Relaxed structures: amorphous Ga25Sb25In18Te32

A learned potential made each cell by melting and quenching, and DFT then relaxed it at 0 K.

A cell of the glass, with its volume free (25 Ga, 18 In, 25 Sb and 32 Te atoms), relaxed in r2SCAN+rVV10:
100
Lattice="14.5919 0 0 0 14.5919 0 0 0 14.5919" pbc="T T T"
Ga 4.24 3.132 0.357
Te 9.847 2.474 0.459
Te 13.655 9.285 0.499
Sb 12.895 14.022 0.532
Ga 6.052 12.482 0.629
Te 2.219 12.632 0.604
In 10.008 14.123 0.558
In 1.316 7.329 0.832
Ga 12.5 2.142 1.222
Ga 0.876 0.233 1.509
Sb 0.686 3.142 1.55
Sb 4.68 10.273 1.519
In 6.946 3.134 1.827
Sb 7.191 8.977 1.917
Te 13.891 5.692 2.096
Sb 6.113 6.294 2.171
Sb 8.31 12.272 2.152
In 11.703 11.395 2.342
In 10.647 5.114 2.369
Ga 3.439 6.542 2.405
In 1.633 10.093 2.436
Sb 3.293 3.682 2.796
Sb 4.587 13.947 2.894
Sb 7.325 0.292 3.031
Te 10.802 8.274 3.048
Sb 10.903 14.531 3.837
Sb 11.772 2.613 3.92
Ga 14.394 2.605 4.067
Sb 4.703 11.389 4.197
Ga 3.609 1.42 4.273
Te 1.027 0.267 4.434
Ga 0.076 6.692 4.459
Te 14.054 10.914 4.492
Te 2.575 7.714 4.66
Ga 12.946 8.438 4.734
Ga 7.359 11.389 4.703
Te 8.737 4.972 5.155
Ga 9.654 7.451 5.279
In 5.92 6.376 5.395
In 13.01 13.45 5.44
Sb 8.689 0.872 5.532
Te 0.085 4.488 5.948
Te 5.431 2.245 6.015
In 3.199 4.657 6.122
Te 7.724 9.04 6.139
In 2.389 10.575 6.142
Ga 8.261 12.988 6.319
In 11.647 4.158 6.923
Te 11.709 7.692 7.007
Te 10.701 11.98 7.027
Te 3.242 13.85 7.656
Te 13.605 0.359 7.817
In 7.743 3.842 7.894
Ga 4.287 1.656 8.309
In 9.772 9.475 8.383
Te 4.505 9.772 8.36
Te 5.588 6.021 8.592
Te 1.499 7.073 8.729
Te 0.36 11.003 8.721
Te 2.163 3.071 8.816
Te 7.25 12.62 8.801
Ga 11.417 13.818 8.815
Te 9.93 1.41 8.943
Ga 0.953 13.591 8.998
Ga 4.638 12.222 9.257
Te 9.482 5.97 9.487
Ga 3.337 5.264 9.733
Ga 2.325 9.391 9.756
Ga 7.781 0.302 10.046
Te 13.232 4.196 10.033
Sb 6.062 2.28 10.133
Ga 14.247 6.561 10.529
Te 12.581 8.584 10.735
Ga 7.201 6.08 10.784
In 8.647 10.292 10.934
Te 11.252 12.75 11.179
Ga 10.971 4.701 11.288
In 13.724 11.369 11.274
Te 0.717 14.315 11.459
Te 6.496 8.417 11.748
Sb 3.973 12.412 11.829
Sb 4.443 0.737 11.948
Sb 10.139 2.212 11.974
Ga 3.141 4.758 12.156
Te 2.811 9.375 12.327
In 12.645 0.565 12.433
Sb 6.697 11.838 12.644
Sb 8.235 14.256 12.635
Sb 7.238 4.255 12.701
Te 0.795 5.961 12.892
Sb 2.417 2.34 13.126
In 13.774 3.336 13.254
Ga 11.926 8.28 13.262
In 0.695 11.011 13.456
Te 9.993 10.043 13.591
Sb 11.484 5.724 13.675
Sb 5.041 5.55 14.049
Ga 7.928 8.395 13.992
Sb 6.023 0.622 14.315
Sb 8.764 5.925 14.48

A cell of the glass, with its volume free (25 Ga, 18 In, 25 Sb and 32 Te atoms), relaxed in r2SCAN+rVV10:
100
Lattice="14.6296 0 0 0 14.6296 0 0 0 14.6296" pbc="T T T"
Te 0.881 8.282 0.053
Ga 10.423 10.85 0.143
Ga 1.735 13.052 0.128
Ga 7.931 3.806 0.248
Te 12.251 4.849 0.628
Te 5.419 8.247 0.561
In 1.415 1.106 0.698
Ga 8.248 0.05 0.783
In 4.05 5.702 0.934
Sb 10.52 13.346 1.138
Te 1.537 4.391 1.177
Te 9.694 2.259 1.27
Te 3.525 11.331 1.267
Te 14.041 12.258 1.301
Ga 14.251 6.374 1.413
In 12.999 0.588 1.502
Ga 9.535 7.299 1.729
Te 11.406 9.156 1.914
Sb 5.901 3.921 2.089
Ga 7.402 8.224 2.3
In 1.766 9.396 2.555
Te 7.903 10.666 2.943
Te 6.618 14.367 2.973
Ga 12.353 4.446 3.309
Te 2.432 0.15 3.404
In 5.343 11.72 3.392
Ga 1.544 5.154 3.734
Sb 9.78 5.475 3.662
Te 3.369 7.164 3.739
Sb 6.817 6.049 3.887
Sb 10.991 13.217 3.936
In 4.669 1.863 3.987
Sb 13.903 6.502 4.116
Te 12.744 2.01 4.292
Ga 10.776 10.578 4.324
Sb 0.371 11.099 4.383
Ga 8.683 14.323 4.729
Sb 9.12 2.324 5.046
In 0.799 1.491 5.412
Te 2.726 3.619 5.535
Sb 12.941 9.579 5.656
Ga 4.581 11.101 5.795
Sb 10.016 7.291 5.866
Sb 6.5 2.623 6.214
Sb 2.221 10.067 6.297
Ga 6.483 5.282 6.435
In 8.839 10.465 6.385
In 2.235 7.226 6.484
Sb 4.834 13.63 6.503
Te 6.182 9.176 6.667
Sb 7.687 13.131 6.866
Ga 0.003 5.923 7.112
Sb 0.494 13.919 7.316
In 12.614 11.778 7.443
Sb 10.14 1.839 7.656
Sb 12.034 6.484 7.714
Sb 8.741 5.616 7.784
Te 4.387 5.894 7.962
Ga 11.852 3.851 8.164
Sb 14.571 3.441 8.262
Ga 1.946 10.931 8.748
Sb 2.999 13.363 8.708
In 11.323 13.971 8.715
Sb 7.534 2.254 8.925
Ga 5.149 8.204 8.952
In 0.15 7.833 9.237
Te 9.986 10.327 9.213
Ga 7.49 14.257 9.321
Sb 13.872 0.635 9.467
In 9.115 7.673 9.684
Te 14.141 10.723 9.678
Te 4.055 2.384 9.995
Sb 6.065 12.176 10.095
In 2.156 4.91 10.239
Te 2.955 8.957 10.187
Ga 13.753 4.1 10.761
Ga 3.199 0.115 11.018
Te 11.173 3.412 11.027
Te 6.763 8.506 11.045
Ga 8.482 11.56 11.116
Te 9.631 14.05 11.074
In 11.009 6.351 11.239
Te 13.807 6.592 11.78
Sb 0.664 0.023 11.908
Te 7.471 2.824 12.438
Ga 4.854 3.118 12.382
Sb 5.021 13.385 12.429
Te 1.53 11.574 12.499
Te 0.641 2.888 12.62
Te 4.301 5.672 12.637
Te 11.963 10.415 12.667
In 4.38 10.38 12.963
In 12.327 13.561 13.055
Ga 6.593 6.952 13.183
Ga 6.665 0.456 13.59
Te 8.077 10.804 13.632
In 12.397 2.278 13.678
Te 9.04 6.109 13.933
Ga 14.216 10.514 13.93
Te 4.362 1.754 14.578

A cell of the glass, with its volume free (25 Ga, 18 In, 25 Sb and 32 Te atoms), relaxed in r2SCAN+rVV10:
100
Lattice="14.5588 0 0 0 14.5588 0 0 0 14.5588" pbc="T T T"
Sb 12.269 8.996 0.154
In 5.908 0.454 0.272
Ga 9.569 9.051 0.381
Te 13.677 2.994 0.617
Te 5.343 4.246 0.602
In 10.673 3.884 0.799
Te 1.964 6.306 0.792
Ga 5.92 6.883 0.904
Te 8.602 6.626 1.24
In 8.897 13.11 1.249
In 0.757 9.125 1.293
Te 11.182 0.39 1.415
Te 3.852 10.671 1.364
Sb 0.232 12.306 1.353
In 2.317 3.011 1.472
Te 12.158 6.533 1.649
Ga 14.419 5.16 1.916
Ga 2.635 12.914 2.311
In 7.552 2.997 2.554
Sb 9.346 10.417 2.647
Sb 3.805 0.719 2.758
In 6.464 10.348 2.789
Te 5.093 7.795 3.238
Te 7.554 0.116 3.343
Sb 10.076 3.88 3.704
Sb 12.372 11.674 3.824
Ga 8.79 6.222 3.942
Ga 11.769 14.295 3.986
Te 14.351 0.641 4.127
Te 5.204 3.885 4.095
Ga 12.276 7.59 4.125
Sb 14.553 8.979 4.189
Sb 0.564 4.265 4.34
Te 2.456 11.531 4.661
Ga 6.514 6.122 4.8
Sb 9.91 8.56 4.833
Sb 1.768 6.884 5.014
Ga 0.018 12.636 5.084
Sb 6.626 12.139 5.166
Sb 9.736 0.927 5.304
Sb 12.589 5.18 5.409
Sb 3.668 0.852 5.637
Ga 4.255 12.885 6.095
Sb 6.163 2.127 6.285
In 11.383 10.709 6.288
Te 6.516 9.6 6.449
In 3.706 8.683 6.496
Ga 8.602 13.479 6.726
Ga 14.417 6.651 6.836
In 14.492 1.18 6.993
Sb 5.399 6.356 7.25
Sb 13.759 9.22 7.221
In 2.088 2.986 7.384
Te 11.723 1.622 7.614
Te 0.092 12.921 7.727
Ga 12.408 4.17 7.954
Sb 1.784 10.094 8.216
Sb 4.828 3.758 8.258
Te 9.816 11.78 8.32
Te 7.007 0.04 8.593
Te 8.595 4.054 8.638
Te 4.323 11.815 8.579
Te 10.175 7.687 8.711
Te 0.33 4.945 8.797
In 7.422 6.856 9.215
Te 3.323 1.003 9.466
Ga 10.865 5.207 9.523
In 2.222 7.349 9.522
In 6.429 9.682 9.613
In 12.016 13.718 9.798
Ga 8.221 1.872 10.046
In 13.49 10.222 10.037
Ga 3.121 13.169 10.537
Sb 10.736 9.506 10.903
Te 14.181 2.138 11.087
Sb 0.521 12.641 11.152
Ga 2.274 2.344 11.409
Te 3.165 4.912 11.433
Sb 7.342 11.785 11.548
Te 10.279 1.314 11.639
Te 0.239 7.983 11.676
Te 4.089 8.89 11.721
Te 6.288 2.083 11.898
Te 7.457 6.303 12.027
Te 11.362 5.252 12.212
Ga 12.193 7.802 12.328
Sb 4.976 13.128 12.491
Ga 5.617 4.502 12.562
Ga 13.778 4.146 12.764
Ga 0.08 0.159 12.909
Ga 1.052 5.766 12.921
In 9.167 13.504 12.919
Te 11.644 12.013 12.989
Ga 3.612 11.042 13.311
Ga 6.006 8.16 13.361
Sb 0.966 10.972 13.479
Te 2.549 1.038 13.702
Sb 7.399 10.36 14.035
In 8.526 2.197 14.076
Ga 13.032 13.752 14.523

A cell of the glass, with its volume free (25 Ga, 18 In, 25 Sb and 32 Te atoms), relaxed in r2SCAN+rVV10:
100
Lattice="14.5547 0 0 0 14.5547 0 0 0 14.5547" pbc="T T T"
Te 11.823 1.143 0.084
Sb 9.03 12.305 0.092
Sb 5.531 5.625 0.244
Ga 13.779 4.747 0.414
Te 9.525 5.182 0.352
Sb 2.727 6.024 0.448
Te 2.408 12.354 0.54
Ga 6.758 13.598 0.629
In 0.781 0.745 0.981
Sb 13.692 7.427 1.101
In 9.554 2.478 1.218
In 4.929 9.699 1.418
Te 6.933 1.543 1.722
Sb 11.92 10.424 1.948
Te 7.924 8.865 2.068
Ga 11.743 14.4 2.448
Ga 10.55 6.068 2.629
Sb 0.049 3.399 2.667
Te 3.439 1.204 2.792
Te 6.036 12.246 2.822
Sb 10.016 12.408 2.761
Ga 3.593 13.139 2.789
Ga 2.142 5.092 2.932
In 6.156 6.638 2.949
Ga 10.418 8.494 2.945
Te 1.98 9.466 2.951
Te 14.114 13.903 3.478
In 14.174 10.969 3.595
Te 10.72 1.903 3.804
Te 4.529 4.339 4.003
Sb 12.303 4.559 4.024
Te 8.467 5.24 4.091
Ga 8.233 0.201 4.173
Ga 1.592 7.126 4.175
In 4.733 8.536 4.661
Te 13.541 7.073 4.862
Te 2.54 12.84 5.278
Te 9.825 9.376 5.442
Ga 3.579 0.814 5.478
In 14.03 1.717 5.493
Te 7.532 2.302 6.066
Ga 9.073 6.871 6.099
In 4.524 10.956 6.116
Te 10.517 13.408 6.259
Ga 12.179 8.829 6.427
Te 14.064 10.662 6.467
Ga 4.065 4.707 6.608
Te 2.702 7.097 6.645
Te 6.486 7.061 6.732
Te 2.073 2.703 6.76
Ga 5.596 0.747 6.89
Sb 12.114 3.64 7.116
Te 6.492 12.791 7.145
In 10.038 1.547 7.236
In 14.44 5.867 7.567
Ga 12.65 12.632 7.576
Ga 10.441 5.753 7.775
Te 14.468 14.422 7.942
Ga 5.93 4.565 8.472
Te 12.09 7.636 8.714
In 9.153 12.281 8.768
Te 3.951 9.992 8.861
Ga 5.867 8.177 9.053
Te 5.15 1.839 9.299
In 0.753 9.24 9.357
Sb 8.655 4.809 9.545
Sb 3.235 13.752 9.5
In 1.59 3.951 9.632
Sb 8.279 9.093 9.63
Ga 5.421 12.142 9.64
Te 11.912 11.412 9.776
Te 12.949 3.229 9.935
Te 9.504 0.692 10.028
Ga 13.305 0.638 10.136
Te 4.626 6.167 10.37
Te 1.458 11.903 10.911
Ga 11.535 13.668 11.122
Sb 2.287 1.303 11.205
Sb 7.474 11.354 11.222
In 6.8 0.678 11.399
Sb 8.662 6.94 11.508
In 10.279 3.206 11.574
Sb 0.499 6.585 11.585
Sb 12.127 6.388 11.744
Te 7.29 3.304 12.363
Ga 6.14 6.932 12.461
Sb 13.495 10.104 12.483
In 0.163 14.11 12.523
In 3.083 10.48 12.932
Sb 5.819 9.619 12.989
Sb 5.114 13.54 13.103
Sb 1.279 4.3 13.266
Ga 11.077 13.384 13.458
Ga 11.769 4.44 13.554
Sb 0.999 8.472 13.726
Sb 3.586 1.288 13.837
Sb 11.68 8.32 13.79
In 8.728 9.373 13.851
Ga 5.655 2.987 14.335
Sb 13.346 12.242 14.342

A cell of the glass, with its volume free (25 Ga, 18 In, 25 Sb and 32 Te atoms), relaxed in r2SCAN+rVV10:
100
Lattice="14.5453 0 0 0 14.5453 0 0 0 14.5453" pbc="T T T"
Te 1.927 12.045 0.004
Ga 7.88 13.145 0.213
Te 12.269 2.419 0.45
Te 3.594 5.369 0.479
Ga 1.608 7.219 0.671
Te 1.741 1.71 1.146
Te 5.873 2.136 1.442
Te 13.181 13.513 1.447
In 12.896 7.993 1.529
In 9.116 1.989 1.562
Te 3.72 8.835 1.642
In 4.073 14.29 1.795
In 13.999 10.721 2.003
In 8.081 10.07 2.153
Ga 12.675 3.918 2.638
Sb 0.147 5.843 2.567
Te 7.339 13.217 2.798
Sb 10.13 4.648 3.135
Te 6.639 6.021 3.082
Ga 4.027 6.608 3.1
Sb 10.639 7.441 3.496
Ga 5.895 3.539 3.739
Te 10.919 10.976 3.716
In 3.875 11.871 3.727
Ga 13.487 0.013 3.879
Te 10.902 0.623 4.019
Ga 2.217 5.423 4.276
Ga 9.442 13.042 4.35
Te 3.375 2.964 4.459
Sb 1.135 10.609 4.453
Te 13.938 2.599 4.644
Te 6.317 10.008 4.837
Sb 7.677 2.061 5.011
Sb 12.825 6.642 5.243
In 8.293 7.535 5.392
Te 0.107 12.933 5.678
Sb 4.617 7.957 5.929
Sb 9.642 4.012 5.959
Ga 0.081 8.556 6.103
Ga 11.649 2.141 6.153
Te 4.493 13.514 6.237
Sb 11.84 10.382 6.34
Sb 1.378 6.096 6.689
Te 8.627 13.237 6.845
Ga 6.408 11.761 6.856
Ga 3.97 2.77 7.058
In 10.864 6.501 7.423
In 6.604 6.379 7.459
Sb 6.32 1.606 7.596
Sb 9.601 9.103 7.558
Sb 3.39 9.915 7.616
Ga 11.197 12.686 7.599
Sb 3.84 5.265 7.874
In 2.149 13.111 8
Te 1.82 1.599 8.106
Sb 12.324 0.507 8.176
In 13.995 4.009 8.204
Sb 7.693 3.946 8.623
Te 14.382 9.559 8.644
Te 5.644 10.701 9.128
Sb 9.97 1.545 9.47
In 7.245 8.242 9.482
In 2.233 8.28 9.631
Sb 12.585 7.427 9.662
Sb 10.027 5.685 10.119
In 0.045 12.567 10.084
Sb 11.762 11.797 10.167
Ga 2.961 5.871 10.267
Te 8.146 12.538 10.457
In 6.28 0.553 10.598
Sb 11.641 3.474 10.763
In 2.444 1.215 10.878
Te 0.905 4.355 10.999
Te 3.808 13.283 10.977
Ga 11.587 9.31 11.221
Ga 7.445 4.759 11.253
Te 5.423 6.676 11.391
Ga 9.648 14.469 11.531
Ga 14.108 6.556 11.641
Sb 8.981 8.562 11.823
Te 14.424 0.568 11.935
Te 4.457 2.852 11.937
Te 3.004 9.417 12.144
Ga 1.091 11.248 12.124
Ga 8.162 10.946 12.488
Sb 11.73 13.299 12.63
Ga 0.846 8.06 13.033
Te 13.419 9.911 13.182
Te 7.889 0.816 13.311
Ga 10.883 4.028 13.304
Te 12.099 6.404 13.553
Ga 4.24 13.44 13.66
Sb 8.264 4.418 13.843
Te 6.039 11.284 14.047
In 0.19 4.229 14.257
In 5.574 7.389 14.268
Te 10.057 11.666 14.321
Ga 3.83 2.781 14.449
Sb 8.477 7.259 14.394
Ga 0.599 14.294 14.359

A cell of the glass, with its volume free (25 Ga, 18 In, 25 Sb and 32 Te atoms), relaxed in r2SCAN+rVV10:
100
Lattice="14.5755 0 0 0 14.5755 0 0 0 14.5755" pbc="T T T"
Sb 4.597 0.141 0.206
Ga 3.485 4.337 0.202
Te 12.089 6.45 0.441
Sb 11.452 14.355 0.492
Te 4.577 10.591 0.782
In 0.152 1.264 0.904
Ga 6.773 6.22 0.901
Te 8.334 4.129 1.181
In 2.695 8.285 1.211
In 10.938 9.079 1.23
Sb 0.852 13.089 1.212
Sb 7.088 0.766 1.516
Te 3.043 2.083 1.557
In 10.382 11.881 1.601
In 13.952 10.537 1.945
Te 4.501 5.89 2.16
Te 8.158 8.049 2.274
In 3.565 12.872 2.341
Sb 7.907 12.915 2.87
Te 13.415 3.086 3.021
In 10.387 5.457 3.046
Te 0.128 7.219 3.31
In 5.646 3.129 3.481
Te 9.921 1.566 3.723
In 11.799 8.104 3.931
Te 13.315 13.553 4.008
Te 1.691 10.775 4.137
Te 6.341 10.955 4.18
In 11.34 11.471 4.307
Ga 0.051 4.892 4.557
In 7.095 7.176 4.726
Ga 12.336 1.358 4.823
Ga 8.545 14.337 4.993
Te 2.562 4.211 5.162
Te 2.078 0.451 5.293
In 4.311 13.009 5.256
Ga 0.481 8.81 5.402
Te 4.589 8.214 5.546
Ga 0.617 12.767 5.727
Te 6.896 4.645 6.001
Sb 10.05 4.713 6.171
Te 6.353 0.545 6.327
Te 12.741 9.752 6.267
Ga 7.915 10.878 6.3
Te 9.088 8.495 6.392
Te 9.849 12.626 6.548
Sb 12.995 5.095 6.677
Ga 3.222 6.238 6.719
Ga 1.712 2.429 7.035
Ga 12.43 1.422 7.25
In 3.176 10.686 7.46
Te 1.417 7.841 7.646
Sb 10.007 2.416 7.916
In 6.465 7.061 8.007
Ga 10.19 6.576 8.138
Ga 0.367 12.595 8.203
Te 6.245 11.412 8.261
Sb 14.105 3.119 8.361
Sb 12.749 7.406 8.497
Sb 12.539 13.701 8.571
Ga 7.034 13.95 8.67
Sb 3.6 2.29 8.911
In 6.889 2.981 8.912
Te 4.014 5.212 9.029
Te 2.674 13.735 9.157
Te 14.539 10.507 9.802
Sb 9.44 14.413 9.861
Te 9.875 10.137 10.099
Te 8.599 5.785 10.151
In 10.678 3.633 10.38
Ga 7.174 10.43 10.598
Sb 3.445 9.915 10.68
Sb 5.785 8.146 10.752
Te 13.378 5.79 10.852
Sb 5.953 0.15 11.026
Sb 13.163 0.46 10.987
Ga 1.191 14.564 11.152
In 1.837 5.578 11.294
Sb 2.055 2.563 11.369
Ga 9.968 12.397 11.5
Sb 8.336 1.559 11.936
Ga 6.259 12.245 12.023
Ga 14.57 11.337 12.256
Ga 4.363 1.756 12.507
Ga 9.078 6.896 12.582
Ga 12.866 7.651 12.649
Sb 2.655 8.03 12.624
Sb 10.635 9.037 12.626
Sb 12.317 12.892 12.682
Te 5.341 4.159 12.922
Ga 4.105 11.464 12.891
Sb 11.218 2.894 13.038
Sb 1.905 12.956 13.135
In 14.122 2.957 13.264
Te 6.847 8.015 13.508
Te 8.383 12.106 13.62
Sb 0.228 9.133 13.717
Ga 10.029 5.087 13.903
Ga 8.893 0.117 14.154
Te 1.041 5.229 14.366
